Relaxed structures: amorphous C60H40 at 1.737 g/cm³

A learned potential made each cell by melting and quenching, and DFT then relaxed it at 0 K.

A cell of the glass, at a fixed density (84 C and 56 H atoms), relaxed in r2SCAN+rVV10:
140
Lattice="10.0612 0 0 0 10.0612 0 0 0 10.0612" pbc="T T T"
H 4.48 7.898 0.014
H 4.891 1.741 0.072
C 3.72 3.406 0.126
C 4.303 9.822 0.067
C 3.337 4.825 0.265
H 1.539 7.18 0.288
H 6.376 0.103 0.421
C 1.299 2.572 0.377
C 3.742 7.264 0.494
C 2.347 7.885 0.452
C 9.538 9.56 0.534
C 8.537 0.589 0.593
C 3.076 0.084 0.804
C 2.031 9.193 0.831
C 5.51 9.673 0.836
C 2.694 2.684 1.004
H 9.543 4.902 1.092
H 0.558 2.407 1.165
C 7.706 2.741 1.153
C 0.673 9.719 1.165
H 7.319 6.988 1.345
H 5.679 3.214 1.353
H 8.653 3.251 1.365
H 5.632 5.461 1.401
C 7.63 5.944 1.448
C 3.058 1.35 1.532
C 2.564 4.942 1.453
C 6.633 5.049 1.484
C 7.99 1.31 1.595
C 9.061 5.728 1.61
C 6.608 3.585 1.816
H 0.714 0.458 1.9
H 2.261 5.879 1.867
C 4.196 7.216 1.943
C 2.436 3.745 2.067
C 5.694 9.239 2.18
C 9.824 6.496 2.395
H 0.799 6.232 2.496
H 3.858 6.343 2.48
C 4.898 8.084 2.719
C 3.231 1.261 2.846
C 7.76 0.665 2.9
H 8.468 8.08 2.898
C 6.726 9.741 3.009
H 3.481 0.283 3.214
C 6.203 3.406 3.243
C 9.356 7.577 3.282
C 2.275 3.459 3.437
H 0.075 8.325 3.44
H 5.761 2.439 3.482
H 8.407 3.531 3.495
C 2.876 2.278 3.773
C 9.391 3.224 3.819
C 8.687 0.84 3.92
H 6.561 5.382 3.86
H 2.269 6.795 3.875
C 9.637 1.907 4.018
H 6.726 9.284 3.979
C 6.099 4.433 4.12
H 4.429 6.602 4.156
C 4.829 7.612 4.215
H 9.102 7.154 4.263
H 4.766 0.132 4.441
C 0.161 4.251 4.376
C 1.509 4.347 4.387
H 2.329 0.004 4.57
H 0.481 1.652 4.565
H 8.319 9.027 4.845
H 9.661 5.016 4.915
C 2.303 6.626 4.951
C 3.887 8.405 5.102
C 8.815 9.959 5.066
C 2.938 1.913 5.166
C 5.975 7.501 5.183
H 6.237 1.59 5.289
C 5.356 4.366 5.325
H 6.634 8.345 5.316
H 9.87 9.741 5.264
C 4.259 9.84 5.343
C 2.894 0.456 5.402
C 2.016 5.381 5.352
H 4.852 3.436 5.528
H 3.824 2.313 5.642
H 2.087 2.417 5.595
C 2.762 7.859 5.662
H 8.412 0.312 5.993
C 6.128 1.1 6.25
C 6.014 6.584 6.16
H 8.342 8.024 6.155
C 5.197 5.357 6.253
H 0.242 6.81 6.337
C 5.213 0.151 6.464
C 2.126 10.053 6.571
C 2.014 8.672 6.68
C 8.32 7.139 6.764
C 1.982 5.092 6.86
C 9.467 6.487 6.936
H 6.836 1.395 7.016
C 3.169 4.257 7.307
H 2.15 6.068 7.31
C 7.014 6.717 7.277
C 1.388 0.912 7.357
C 0.714 4.532 7.42
C 4.355 5.154 7.417
C 1.699 2.3 7.464
C 3.011 2.936 7.513
H 4.881 8.431 7.493
H 3.856 2.299 7.742
C 0.618 3.16 7.657
C 9.658 5.303 7.708
H 7.071 5.747 7.753
C 1.202 8.245 7.77
C 5.166 9.459 7.765
C 0.212 0.396 8.006
H 6.04 2.981 8.086
H 6.68 7.416 8.053
C 9.476 2.644 8.164
H 1.26 7.242 8.161
H 6.166 9.395 8.201
C 0.258 9.071 8.328
H 3.172 0.003 8.432
C 9.28 1.302 8.406
H 5.077 6.884 8.358
C 4.442 6.026 8.482
C 8.684 4.816 8.644
C 8.557 3.475 8.836
C 4.168 9.853 8.782
H 7.32 0.527 8.892
H 8.365 8.58 9.075
C 6.14 3.201 9.159
H 6.234 4.287 9.211
H 8.079 5.521 9.193
C 8.102 1.169 9.317
C 9.404 8.603 9.425
C 7.556 2.654 9.638
H 1.257 1.738 9.745
C 3.806 5.973 9.739
H 9.643 7.578 9.72
C 4.879 2.781 9.86
H 1.062 3.511 9.941

A cell of the glass, at a fixed density (84 C and 56 H atoms), relaxed in r2SCAN+rVV10:
140
Lattice="10.0612 0 0 0 10.0612 0 0 0 10.0612" pbc="T T T"
C 8.211 5.153 0.037
C 3.217 6.42 0.133
H 2.547 7.286 0.068
H 6.656 7.571 0.197
H 5.555 9.344 0.172
C 9.441 2.177 0.314
C 2.481 5.126 0.353
H 3.242 4.351 0.481
C 8.767 0.88 0.719
H 7.707 1.067 0.928
H 0.88 7.919 0.873
C 6.341 3.68 0.955
C 0.277 4.414 0.989
C 7.443 4.525 1.009
H 9.54 6.879 1.006
H 4.996 7.315 0.971
C 5.144 1.141 1.101
C 5.185 9.712 1.128
C 4.248 6.574 1.227
H 4.799 5.632 1.264
H 4.248 9.209 1.373
H 1.222 9.884 1.427
H 2.126 1.342 1.484
C 9.829 3.092 1.479
C 1.529 4.987 1.595
C 0.271 7.343 1.574
H 9.201 0.513 1.651
H 7.83 8.385 1.748
H 5.889 9.408 1.905
H 7.925 4.51 1.971
C 1.836 0.464 2.055
H 0.553 2.608 2.054
H 2.595 3.155 2.089
C 5.614 1.735 2.23
C 6.119 3.012 2.231
H 9.001 3.183 2.189
C 1.161 6.331 2.355
H 2.727 9.986 2.364
C 3.724 7.039 2.543
C 2.237 4.057 2.587
C 9.704 8.153 2.647
C 8.425 8.52 2.647
C 2.36 7.132 2.816
H 1.275 0.745 2.949
H 5.213 5.171 2.903
H 3.117 4.564 2.99
H 5.687 1.146 3.134
H 8.081 1.639 3.315
H 1.615 3.768 3.435
C 6.063 5.615 3.403
C 6.798 3.344 3.469
C 4.644 7.52 3.507
H 9.322 6.044 3.57
C 5.995 6.952 3.632
H 6.93 9.659 3.712
H 3.593 1.276 3.79
C 0.288 6.322 3.827
C 1.913 7.991 3.797
C 6.94 4.627 3.914
C 0.411 7.943 3.934
C 7.718 8.923 3.897
C 7.473 2.183 4.04
C 7.023 7.634 4.489
H 4.041 2.813 4.561
H 7.835 6.923 4.647
C 4.187 8.239 4.623
C 3.597 1.83 4.724
H 7.655 4.851 4.69
C 2.796 8.505 4.729
H 2.761 5.847 4.841
C 8.724 9.5 4.854
C 9.99 8.898 4.989
H 2.574 1.943 5.076
C 0.671 5.611 5.11
C 7.42 1.608 5.249
H 0.291 3.048 5.171
C 1.972 5.414 5.446
C 8.488 0.643 5.523
H 4.171 1.28 5.47
H 5.248 4.898 5.538
C 6.371 7.911 5.809
C 5.02 8.373 5.795
C 2.246 9.062 5.906
C 0.85 9.446 5.894
C 9.7 4.912 5.966
H 5.866 2.686 6.223
C 0.134 3.495 6.178
C 9.399 1.189 6.413
H 9.138 7.448 6.449
C 6.751 2.115 6.498
C 2.406 4.521 6.5
C 5.004 5.165 6.577
C 8.549 5.365 6.597
H 4.962 6.252 6.587
C 0.531 0.534 6.66
C 1.513 3.486 6.853
C 9.219 2.576 6.951
C 7.811 3.076 6.973
C 3.726 4.52 6.993
C 8.42 6.859 7.02
C 7.022 7.532 6.991
C 4.366 8.711 7.011
C 3.023 9.233 7.013
C 7.518 4.404 7.139
H 6.849 0.047 7.179
H 5.301 0.839 7.443
C 6.375 0.987 7.455
C 6.072 4.601 7.537
C 1.527 1.032 7.553
C 2.008 2.357 7.596
H 9.571 2.574 7.986
C 4.042 3.646 8.021
C 6.246 7.66 8.16
C 5.023 8.3 8.168
C 2.303 9.956 8.172
C 3.249 2.552 8.294
H 0.941 5.973 8.411
C 8.888 6.553 8.43
H 6.664 1.221 8.479
C 5.397 3.854 8.531
H 1.579 9.223 8.579
H 8.575 0.179 8.727
C 10.052 5.972 8.926
H 4.478 8.322 9.095
C 3.218 0.337 9.226
C 3.78 1.566 9.182
H 3.716 6.344 9.221
C 7.823 6.167 9.271
C 6.581 6.903 9.386
H 1.954 4.831 9.512
H 5.77 6.21 9.599
H 9.96 9.586 9.586
H 8.785 2.723 9.692
C 8.912 9.878 9.7
H 0.302 1.951 9.822
C 5.59 3.198 9.859
H 8.347 8.97 9.923
C 9.682 5.094 10.034
H 3.475 9.676 9.969
C 4.855 1.989 10.059

A cell of the glass, at a fixed density (84 C and 56 H atoms), relaxed in r2SCAN+rVV10:
140
Lattice="10.0612 0 0 0 10.0612 0 0 0 10.0612" pbc="T T T"
C 1.93 8.824 0.028
C 4.199 1.348 0.209
H 0.551 2.09 0.196
H 3.144 1.534 0.444
C 4.344 5.306 0.448
C 0.677 5.585 0.532
C 6.22 6.952 0.543
C 0.6 3.041 0.736
H 8.191 1.806 0.823
H 4.876 3.717 0.795
C 8.512 8.923 0.842
H 8.669 5.151 0.995
H 2.359 8.511 0.971
H 1.59 5.787 1.088
H 7.071 6.497 1.058
C 9.841 9.054 1.101
C 5.162 1.782 1.269
H 9.757 3.121 1.336
H 1.44 2.994 1.432
C 6.318 1.117 1.455
C 9.534 5.64 1.45
C 6.289 9.744 1.491
H 9.265 6.669 1.649
C 5.15 9.063 1.621
C 4.986 3.178 1.73
H 4.166 9.502 1.681
H 1.583 0.688 1.762
C 7.601 1.811 1.757
C 3.85 5.659 1.751
C 5.347 7.634 1.807
C 7.516 9.024 1.816
C 4.06 6.968 2.149
C 7.402 3.187 2.284
C 6.209 3.772 2.335
H 8.234 1.212 2.416
H 9.729 5.16 2.415
C 0.274 9.264 2.47
C 3.703 3.402 2.563
C 3.169 4.782 2.626
C 1.146 0.256 2.658
H 8.255 3.699 2.712
H 3.865 1.386 2.84
H 6.12 4.754 2.778
C 7.517 8.192 2.923
C 3.161 7.55 3.018
C 6.265 7.518 3.025
C 3.311 2.266 3.177
H 3.269 8.587 3.317
H 5.888 1.601 3.453
C 2.204 5.4 3.476
C 2.099 6.811 3.537
C 9.965 8.26 3.482
C 8.676 7.762 3.673
C 1.386 0.932 3.868
H 0.003 2.913 3.95
H 7.176 0.508 3.967
H 8.683 1.807 3.996
H 5.153 6.052 4.027
C 6.068 6.62 4.004
C 2.302 1.929 4.128
H 1.542 4.787 4.08
H 5.202 9.266 4.153
C 6.291 1.065 4.291
C 1.064 7.673 4.308
C 9.512 2.201 4.564
H 1.666 8.529 4.644
H 4.271 0.562 4.736
C 8.396 6.811 4.732
C 5.259 0.093 4.785
C 7.11 6.324 4.915
C 0.409 1.047 4.983
H 7.188 2.907 4.978
H 3.672 3.783 5.074
H 9.898 0.15 5.214
C 6.652 2.046 5.369
H 9.124 2.729 5.432
C 2.177 2.406 5.507
C 0.652 6.92 5.52
H 4.697 5.406 5.572
C 9.424 6.428 5.657
H 5.717 2.41 5.783
H 2.9 9.966 5.794
C 3.043 3.543 5.934
H 8.264 0.782 5.996
C 6.799 5.428 5.981
C 1.172 1.692 6.099
H 2.41 4.424 6.085
C 5.5 5.009 6.174
C 5.511 9.768 6.189
H 2.639 6.996 6.33
C 7.397 1.278 6.44
C 1.632 6.614 6.465
C 9.134 5.545 6.729
H 0.446 9.377 6.687
C 3.169 9.435 6.698
C 7.83 5.016 6.87
C 4.496 9.03 6.892
C 6.463 0.26 6.956
C 3.941 3.365 7.108
C 5.191 4.042 7.128
H 7.773 1.897 7.25
H 6.875 8.052 7.343
C 0.677 1.316 7.441
H 9.659 1.485 7.488
C 1.349 5.807 7.538
H 8.415 8.999 7.478
C 0.855 9.813 7.602
C 0.079 5.216 7.67
C 2.26 9.33 7.72
H 6.144 6.596 7.846
C 7.533 4.143 7.924
H 6.477 0.041 8.017
C 6.211 3.604 8.013
C 4.862 8.241 7.993
H 2.736 1.933 8.112
C 3.663 2.472 8.102
C 6.234 7.643 8.112
H 1.094 1.857 8.286
H 2.136 5.606 8.254
C 8.783 8.995 8.496
C 0.01 9.319 8.72
C 9.821 4.339 8.754
C 8.559 3.824 8.851
C 2.704 8.76 8.922
C 5.885 2.645 8.962
H 5.69 5.564 8.989
C 3.941 8.14 9.002
C 4.602 2.17 9.085
H 1.766 4.13 9.404
C 6.829 7.807 9.479
H 6.648 2.309 9.639
C 7.971 8.569 9.599
H 8.327 3.19 9.694
H 0.593 6.379 9.848
C 0.772 4.223 9.857
H 3.75 4.62 9.908
H 4.152 7.639 9.923
H 4.299 0.299 10.008
C 5.418 5.878 9.974
C 0.611 9.124 10.017

A cell of the glass, at a fixed density (84 C and 56 H atoms), relaxed in r2SCAN+rVV10:
140
Lattice="10.0612 0 0 0 10.0612 0 0 0 10.0612" pbc="T T T"
C 7.492 4.479 0.033
C 8.87 5.063 0.043
H 8.176 7.083 0.036
H 7.785 9.802 0.006
H 2.301 9.765 0.094
C 6.821 0.194 0.164
C 8.912 2.042 0.182
C 9.879 0.939 0.353
C 3.313 2.719 0.543
H 5.49 4.644 0.522
C 4.398 1.613 0.556
C 6.47 5.052 0.704
H 0.855 4.049 0.922
C 5.701 7.353 0.926
C 1.947 2.175 1.018
H 8.735 2.686 1.035
H 9.286 5.171 1.047
C 2.577 7.867 1.022
H 6.1 8.355 0.953
C 2.252 9.238 1.033
C 3.507 5.161 1.196
H 9.933 0.622 1.397
C 6.484 0.666 1.415
C 3.644 3.804 1.529
C 1.073 3.269 1.646
C 6.506 6.25 1.567
C 5.232 1.205 1.656
H 0.151 2.835 2.024
H 7.159 0.522 2.248
C 2.433 1.304 2.177
C 5.118 6.833 2.202
C 2.19 9.944 2.213
C 3.72 6.132 2.298
C 2.68 7.216 2.259
C 7.688 6.606 2.418
H 1.583 3.708 2.495
H 7.025 4.053 2.649
C 3.926 3.218 2.779
C 3.463 1.852 2.926
C 7.802 7.985 2.883
H 9.933 8.138 2.888
H 9.085 9.662 2.906
C 4.657 0.967 3.034
H 4.419 9.967 3.101
C 8.281 5.699 3.242
H 1.017 5.423 3.341
H 3.638 5.631 3.252
C 5.434 7.714 3.336
C 6.63 8.509 3.284
C 9.072 8.65 3.326
C 2.15 7.781 3.424
C 7.55 4.493 3.493
C 2.159 9.243 3.495
H 5.092 4.792 3.591
H 5.37 1.178 3.823
H 0.009 3.68 3.835
C 4.809 3.77 3.793
H 6.631 9.449 3.811
H 0.345 0.993 4.003
H 8.982 6.057 3.99
H 8.726 1.449 4.095
C 1.248 5.708 4.368
H 2.22 0.992 4.534
C 1.788 6.964 4.526
C 4.672 7.81 4.452
H 3.801 7.199 4.567
C 2.256 9.974 4.639
C 9.611 1.222 4.714
C 5.904 3.29 4.734
C 7.122 4.126 4.711
H 6.102 2.234 4.878
C 0.224 3.634 4.895
C 9.234 8.708 4.875
H 0.095 8.182 5.118
H 7.182 0.319 5.211
H 3.41 5.385 5.196
H 8.434 8.109 5.324
C 4.55 3.62 5.352
C 0.905 4.782 5.371
H 4.192 1.472 5.536
C 9.965 2.447 5.51
H 1.87 7.372 5.523
C 4.962 8.747 5.464
C 9.271 0.015 5.618
H 7.572 4.507 5.626
H 6.008 8.909 5.671
C 3.898 2.455 5.846
C 3.857 4.795 6.004
C 2.603 9.5 5.979
C 7.826 0.392 6.094
C 4.079 9.452 6.228
H 7.818 1.465 6.337
H 5.598 6.045 6.278
C 2.698 4.135 6.723
C 2.931 2.717 6.821
C 1.467 4.991 6.786
C 4.667 5.818 6.807
C 0.16 2.317 6.879
H 1.765 6.033 6.91
H 4.1 6.743 6.862
C 1.62 9.266 6.883
C 0.182 9.887 6.891
C 4.658 0.214 7.272
C 7.245 9.717 7.269
H 0.338 3.222 7.429
H 6.366 4.173 7.426
C 0.443 1.183 7.561
H 0.766 4.792 7.594
H 6.072 2.445 7.661
H 4.898 5.506 7.821
C 9.513 8.936 7.827
C 5.975 9.987 7.823
C 2.716 1.752 7.931
C 8.154 8.944 8.004
C 1.745 8.425 8.085
C 3.903 0.977 8.205
C 6.168 3.401 8.175
H 3.829 8.14 8.21
H 8.144 1.634 8.308
H 8.238 6.362 8.505
C 0.376 8.073 8.495
C 1.45 1.506 8.645
H 5.204 3.644 8.629
C 2.861 7.892 8.64
H 7.719 8.301 8.75
C 8.166 2.331 9.132
H 3.187 5.153 9.108
C 5.864 0.23 9.231
C 7.27 3.387 9.162
C 0.071 6.987 9.244
C 4.65 0.945 9.438
H 9.549 4.436 9.522
C 8.788 6.432 9.46
H 3.241 3.119 9.59
H 0.882 6.396 9.648
H 9.641 0.073 9.8
C 2.898 7.132 9.904
C 1.149 1.513 9.977
C 3.21 5.756 10.015
H 5.24 7.071 10.053

A cell of the glass, at a fixed density (84 C and 56 H atoms), relaxed in r2SCAN+rVV10:
140
Lattice="10.0612 0 0 0 10.0612 0 0 0 10.0612" pbc="T T T"
H 1.772 9.893 0.016
H 4.643 1.513 0.053
H 0.999 2.758 0.073
H 2.86 7.225 0.15
H 9.045 3.597 0.305
C 9.333 8.838 0.461
C 9.174 1.36 0.599
C 8.121 8.03 0.604
H 8.098 1.489 0.736
H 3.492 9.575 0.659
H 2.688 1.388 0.78
C 5.976 4.348 0.817
C 8.232 5.532 0.785
C 5.237 1.347 0.946
H 5.923 6.335 1.007
H 3.918 3.762 1.086
C 1.389 5.421 1.102
C 3.333 6.936 1.082
C 4.402 9.189 1.094
C 9.692 0.051 1.186
H 9.662 2.135 1.167
C 5.819 7.357 1.302
C 4.513 7.785 1.332
C 5.436 10.05 1.337
C 6.966 8.248 1.36
H 1.947 2.856 1.46
H 9.031 5.781 1.489
C 4.864 3.777 1.619
C 7.121 4.873 1.57
C 2.417 1.902 1.695
C 2.636 5.966 1.733
C 5.514 2.373 1.769
H 0.733 4.933 1.822
H 7.584 3.979 2.018
C 6.653 9.529 1.997
C 0.645 0.035 2.063
H 3.328 2.139 2.224
H 0.985 9.103 2.341
H 6.751 5.461 2.41
H 9.489 2.854 2.495
H 0.587 7.245 2.593
C 1.564 1.087 2.656
C 7.361 0.015 3.013
C 6.223 2.352 2.996
C 4.805 4.19 3.06
H 2.266 0.474 3.213
C 2.782 5.626 3.192
H 8.085 4.915 3.272
C 0 2.952 3.401
H 8.184 7.367 3.446
C 7.137 1.363 3.599
C 1.116 2.125 3.643
C 0.823 7.112 3.646
H 4.938 -0.001 3.697
H 8.126 1.821 3.732
C 5.838 3.463 3.708
H 3.384 9.282 3.696
C 3.789 4.825 3.77
C 8.433 9.434 3.765
H 3.882 2.166 3.948
C 1.831 6.27 4.02
H 4.982 6.754 4.031
C 8.732 8.147 3.966
H 6.324 7.863 4.097
H 9.103 0.088 4.24
C 8.496 4.81 4.244
C 9.661 3.901 4.301
C 4.171 9.662 4.364
H 6.819 1.192 4.644
H 8.83 5.787 4.598
C 10.012 7.779 4.591
C 1.95 2.439 4.71
C 5.517 7.437 4.693
C 3.402 2.051 4.919
C 6.373 3.667 5.031
H 1.902 6.109 5.088
C 4.665 8.532 5.2
C 3.687 0.638 5.341
C 7.565 4.258 5.265
C 3.844 4.616 5.282
C 0.206 3.906 5.544
H 5.969 6.869 5.513
C 1.396 3.228 5.72
H 4.698 5.189 5.653
H 2.978 5.049 5.765
C 4.046 3.15 5.862
C 0.316 8.077 5.868
H 5.801 1.904 6.078
C 5.572 2.99 6.095
H 1.368 7.929 6.124
H 8.993 0.416 6.16
C 4.38 8.826 6.49
C 3.797 0.103 6.577
C 8.173 4.311 6.568
C 9.576 4.455 6.656
H 8.471 8.313 6.773
H 6.83 9.743 6.753
H 0.532 0.457 6.85
C 9.571 0.11 7.039
C 1.921 3.11 7.029
C 9.51 8.567 6.995
C 3.306 3.068 7.198
H 4.724 6.047 7.339
C 6.031 3.496 7.388
H 3.597 0.589 7.523
C 7.342 3.982 7.639
C 4.837 8.132 7.681
H 8.416 6.282 7.83
C 6.758 9.684 7.841
C 0.117 4.343 7.934
H 3.208 6.725 7.88
C 4.294 6.788 8.022
H 0.82 7.278 8.01
C 0.995 3.284 8.085
C 8.99 0.721 8.291
C 9.922 7.71 8.315
H 1.531 9.729 8.325
C 3.901 3.282 8.438
C 5.817 8.741 8.384
C 5.278 3.52 8.54
C 7.678 0.214 8.645
C 9.027 6.527 8.699
C 7.484 4.158 9.019
H 4.56 6.469 9.031
H 1.777 1.612 9.065
C 9.785 5.187 9.1
C 9.653 1.474 9.231
C 0.914 2.27 9.171
H 1.756 5.944 9.189
H 2.244 8.43 9.192
H 3.251 3.374 9.303
C 1.487 9.213 9.287
H 6.048 8.372 9.37
H 7.048 6.686 9.454
C 0.153 8.581 9.484
C 6.191 4 9.578
H 7.421 0.193 9.691
C 8.682 4.492 9.863
C 1.017 5.518 9.868
C 8.045 6.75 9.893
